Relaxed surfaces of FeCo3Ta2Al2 (Pn-3m)

Miller indices refer to the conventional cell with roughly a = 5.9 Å. A slab's termination, or an adsorbate's site, needn't be the most stable one. Unless it was free, the lattice is the bulk crystal's, which may come from another functional.

A (110) slab (12 Al, 18 Co, 6 Fe and 12 Ta atoms, net moment 15.1 μB), relaxed in r2SCAN with the first 16 atoms held:
48
Lattice="5.9207 0 0 0 8.3731 0 0 0 25.3869" pbc="T T F"
Ta 1.466 4.187 11.637
Ta 1.466 0 11.678
Al 4.44 0 11.656
Co 0 2.093 11.657
Co 2.96 2.093 11.657
Al 4.44 4.187 11.658
Co 0 6.28 11.657
Co 2.96 6.28 11.657
Fe 0 0 13.75
Co 2.96 0 13.75
Al 1.481 2.094 13.75
Ta 4.455 2.073 13.75
Co 0 4.187 13.75
Fe 2.96 4.187 13.75
Al 1.481 6.279 13.75
Ta 4.455 6.3 13.75
Al 4.429 0 7.43
Al 4.408 4.187 7.42
Ta 1.518 0 7.504
Ta 1.47 4.187 7.502
Co 2.962 2.086 7.614
Co 5.907 2.079 7.563
Co 2.962 6.287 7.614
Co 5.907 6.294 7.563
Co 0.02 0 9.537
Ta 4.45 2.11 9.546
Fe 0.034 4.187 9.525
Co 2.937 4.187 9.544
Ta 4.45 6.263 9.546
Fe 2.935 0 9.567
Al 1.478 2.094 9.563
Al 1.478 6.279 9.563
Ta 1.466 0 15.835
Al 4.446 0 15.849
Co 2.982 2.097 15.845
Al 4.443 4.187 15.837
Co 2.982 6.276 15.845
Co 5.899 2.096 15.865
Ta 1.474 4.187 15.874
Co 5.899 6.278 15.865
Co 2.977 4.187 17.795
Co 0.015 0 17.86
Fe 2.933 0 17.915
Ta 4.418 2.097 17.912
Ta 4.418 6.276 17.912
Al 1.509 2.094 18.001
Fe 0.048 4.187 17.992
Al 1.509 6.279 18.001

A (321) slab (28 Al, 42 Co, 14 Fe and 28 Ta atoms, net moment 35.4 μB), relaxed in r2SCAN with the first 40 atoms held:
112
Lattice="10.2549 0 0 3.4183 12.7901 0 0 0 25.9765" pbc="T T F"
Al 0.855 3.198 11.405
Co 3.418 3.198 11.406
Ta 5.99 3.202 11.383
Co 8.546 3.198 11.406
Ta 2.572 9.57 11.414
Co 5.127 9.593 11.406
Al 7.691 9.592 11.406
Co 10.255 9.593 11.406
Co 1.709 0.914 12.197
Al 4.273 0.914 12.198
Co 6.837 0.914 12.197
Ta 9.409 0.932 12.213
Fe 3.418 7.309 12.197
Ta 5.957 7.309 12.197
Fe 8.546 7.309 12.197
Al 11.108 7.309 12.197
Co 1.709 5.025 12.988
Al 4.273 5.024 12.989
Co 6.837 5.025 12.988
Ta 9.409 5.002 12.996
Co 3.418 11.42 12.988
Ta 5.99 11.424 12.965
Co 8.546 11.42 12.988
Al 11.11 11.42 12.987
Ta 2.539 2.741 13.779
Fe 5.127 2.741 13.779
Al 7.69 2.741 13.779
Fe 10.255 2.741 13.779
Al 4.273 9.136 13.78
Co 6.837 9.136 13.779
Co 11.964 9.136 13.779
Ta 9.409 9.154 13.795
Ta 2.572 6.856 14.547
Ta 5.99 0.434 14.578
Al 0.855 0.456 14.571
Co 3.418 0.457 14.571
Co 8.546 0.457 14.571
Co 5.127 6.852 14.571
Al 7.691 6.852 14.57
Co 10.255 6.852 14.571
Al 0.743 1.806 7.539
Co 3.371 1.726 7.621
Ta 5.935 1.814 7.566
Co 8.519 1.75 7.636
Al 7.7 12.308 8.176
Ta 5.918 5.911 8.344
Al 11.019 5.939 8.299
Ta 12.774 12.294 8.299
Co 5.102 12.364 8.301
Co 3.327 5.933 8.386
Co 8.494 5.927 8.388
Co 10.212 12.373 8.369
Fe 1.683 3.676 9.002
Al 4.236 3.657 8.968
Fe 6.789 3.672 8.997
Ta 9.361 3.663 8.964
Al 11.116 10.053 8.987
Ta 5.996 10.049 9.073
Co 3.402 10.119 9.128
Co 8.541 10.101 9.096
Ta 2.554 1.347 9.827
Co 5.131 1.399 9.795
Co 6.83 7.738 9.805
Al 4.251 7.803 9.772
Ta 9.394 7.791 9.779
Co 11.953 7.796 9.807
Co 10.206 1.32 9.862
Al 7.68 1.368 9.859
Ta 2.558 5.504 10.619
Co 5.155 5.483 10.568
Al 7.695 5.478 10.637
Co 10.226 5.488 10.649
Fe 6.813 11.827 10.589
Al 4.273 11.871 10.624
Ta 9.379 11.87 10.613
Fe 11.979 11.882 10.632
Fe 5.151 10.979 15.312
Al 7.678 10.968 15.335
Co 3.413 4.549 15.357
Ta 5.994 4.586 15.383
Co 8.571 4.615 15.374
Al 11.11 4.584 15.36
Fe 10.23 10.949 15.423
Ta 12.822 10.955 15.367
Co 1.745 2.327 16.112
Al 4.279 2.269 16.118
Ta 9.421 2.294 16.125
Co 6.829 2.257 16.158
Ta 5.985 8.645 16.205
Co 3.412 8.687 16.159
Co 8.535 8.719 16.189
Al 11.113 8.664 16.196
Fe 1.733 6.431 16.941
Ta 9.394 6.44 16.916
Co 3.422 12.769 16.948
Ta 2.584 0.011 16.993
Fe 6.815 6.341 16.976
Al 4.274 6.378 16.997
Co 8.557 12.765 16.964
Al 11.141 12.761 17.001
Co 5.151 4.007 17.589
Co 10.258 4.117 17.636
Co 6.851 10.542 17.576
Ta 9.459 10.522 17.609
Co 12.062 10.498 17.634
Ta 2.599 4.127 17.684
Al 4.356 10.52 17.664
Al 7.702 4.13 17.795
Ta 6.062 1.842 18.391
Al 0.914 1.893 18.409
Fe 8.602 1.856 18.445
Fe 3.462 1.9 18.55

A (211) slab (20 Al, 30 Co, 10 Fe and 20 Ta atoms, net moment 19.5 μB), relaxed in r2SCAN with the first 32 atoms held:
80
Lattice="8.3731 0 0 0 10.2549 0 0 0 25.7769" pbc="T T F"
Al 0 0.854 11.076
Al 4.187 0.855 11.075
Fe 0 3.418 11.076
Co 4.187 3.418 11.076
Ta 0 5.957 11.076
Ta 4.187 5.99 11.052
Fe 0 8.546 11.076
Co 4.187 8.546 11.076
Co 2.093 1.709 12.284
Co 6.28 1.709 12.284
Al 2.094 4.273 12.285
Al 6.279 4.273 12.285
Co 2.093 6.837 12.284
Co 6.28 6.837 12.284
Ta 2.114 9.409 12.296
Ta 6.259 9.409 12.296
Co 0 0 13.493
Fe 4.187 0 13.493
Ta 4.187 2.539 13.493
Ta 0 2.572 13.469
Co 0 5.127 13.493
Fe 4.187 5.127 13.493
Al 0 7.691 13.492
Al 4.187 7.69 13.493
Al 2.092 0.855 14.702
Al 6.281 0.855 14.702
Co 2.093 3.418 14.701
Co 6.28 3.418 14.701
Ta 2.073 5.99 14.713
Ta 6.3 5.99 14.713
Co 2.093 8.546 14.701
Co 6.28 8.546 14.701
Al 2.101 0.768 7.5
Al 6.272 0.768 7.5
Co 2.099 3.32 7.601
Co 6.274 3.32 7.601
Ta 2.107 5.923 7.554
Ta 6.266 5.923 7.554
Co 2.092 8.499 7.594
Co 6.281 8.499 7.594
Co 0 1.682 8.612
Fe 4.187 1.709 8.63
Al 0 4.239 8.599
Al 4.187 4.256 8.598
Co 0 6.794 8.642
Fe 4.187 6.789 8.616
Ta 0 9.387 8.611
Ta 4.187 9.374 8.601
Co 2.097 5.154 9.823
Co 6.276 5.154 9.823
Ta 2.073 2.554 9.87
Ta 6.3 2.554 9.87
Al 2.091 7.692 9.887
Al 6.282 7.692 9.887
Co 2.078 10.226 9.903
Co 6.295 10.226 9.903
Fe 0 1.752 15.844
Co 4.187 1.711 15.876
Al 0 4.268 15.881
Al 4.187 4.258 15.901
Co 4.187 6.814 15.915
Ta 0 9.414 15.919
Ta 4.187 9.401 15.906
Fe 0 6.818 15.976
Co 2.118 0.016 17.076
Co 6.255 0.016 17.076
Co 2.089 5.142 17.134
Co 6.284 5.142 17.134
Ta 2.092 2.566 17.161
Ta 6.281 2.566 17.161
Al 2.08 7.703 17.172
Al 6.293 7.703 17.172
Al 0 0.912 18.224
Al 4.187 0.94 18.24
Co 0 3.413 18.158
Ta 0 6.007 18.21
Ta 4.187 6.021 18.213
Co 0 8.556 18.162
Fe 4.187 8.595 18.275
Fe 4.187 3.504 18.401

A (221) slab (24 Al, 36 Co, 12 Fe and 24 Ta atoms, net moment 29.5 μB), relaxed in r2SCAN with the first 40 atoms held:
96
Lattice="8.3731 0 0 4.1865 12.5596 0 0 0 27.2353" pbc="T T F"
Co 4.187 1.396 11.397
Fe 8.373 1.396 11.397
Co 6.28 7.675 11.397
Co 10.466 7.675 11.397
Ta 2.114 2.805 11.895
Ta 6.259 2.805 11.895
Al 4.187 9.071 11.89
Al 8.373 9.07 11.891
Fe 4.187 4.187 12.384
Co 8.373 4.187 12.384
Co 6.28 10.466 12.384
Co 10.466 10.466 12.384
Al 2.092 5.583 12.877
Al 6.281 5.583 12.877
Ta 4.187 11.841 12.892
Ta 8.373 11.855 12.853
Co 2.093 0.698 13.371
Co 6.28 0.698 13.371
Co 4.187 6.978 13.371
Fe 8.373 6.978 13.371
Al 4.187 2.092 13.865
Al 8.373 2.093 13.863
Ta 6.259 8.387 13.869
Ta 10.487 8.387 13.869
Co 2.093 3.489 14.357
Co 6.28 3.489 14.357
Fe 4.187 9.769 14.357
Co 8.373 9.769 14.357
Ta 4.187 4.877 14.827
Ta 8.373 4.864 14.865
Al 6.281 11.165 14.851
Al 10.466 11.165 14.851
Co 0 0 15.344
Fe 4.187 0 15.344
Co 2.093 6.28 15.344
Co 6.28 6.28 15.344
Ta 2.073 1.409 15.842
Ta 6.3 1.409 15.842
Al 4.187 7.675 15.838
Al 8.373 7.675 15.837
Fe 4.187 2.808 7.472
Co 8.373 2.894 7.591
Ta 2.137 4.246 8.04
Ta 6.237 4.246 8.04
Al 8.373 10.447 8.085
Fe 8.373 5.651 8.407
Co 6.335 11.885 8.546
Co 10.411 11.885 8.546
Co 4.187 5.634 8.552
Al 6.306 7.064 8.898
Al 10.44 7.064 8.898
Ta 4.187 0.669 8.979
Ta 8.373 0.751 9.032
Co 2.091 2.149 9.399
Co 6.282 2.149 9.399
Fe 4.187 8.312 9.431
Co 8.373 8.399 9.546
Al 4.187 3.51 9.943
Al 8.373 3.512 9.941
Ta 6.28 9.781 9.854
Ta 10.466 9.781 9.854
Co 2.092 4.887 10.395
Co 6.282 4.887 10.395
Co 4.187 11.196 10.363
Fe 8.373 11.179 10.479
Ta 4.187 6.284 10.927
Ta 8.373 6.303 10.881
Al 6.279 12.555 10.919
Al 10.467 12.555 10.919
Co 6.294 9.058 16.299
Co 10.452 9.058 16.299
Co 4.187 2.788 16.365
Fe 8.373 2.805 16.351
Al 2.093 4.187 16.802
Al 6.28 4.187 16.802
Ta 4.187 10.507 16.861
Ta 8.373 10.497 16.934
Co 6.287 11.864 17.201
Co 10.46 11.864 17.201
Fe 4.187 5.528 17.343
Co 8.373 5.55 17.261
Al 4.187 0.634 17.839
Al 8.373 0.633 17.835
Ta 6.24 6.99 17.87
Ta 10.506 6.99 17.87
Co 4.187 8.417 18.073
Co 2.109 2.074 18.215
Co 6.264 2.074 18.215
Fe 8.373 8.359 18.43
Ta 8.373 3.43 18.714
Ta 4.187 3.452 18.698
Al 6.207 9.774 18.655
Al 10.539 9.774 18.655
Co 2.034 4.811 19.163
Co 6.339 4.811 19.163
Al 8.373 6.133 19.678
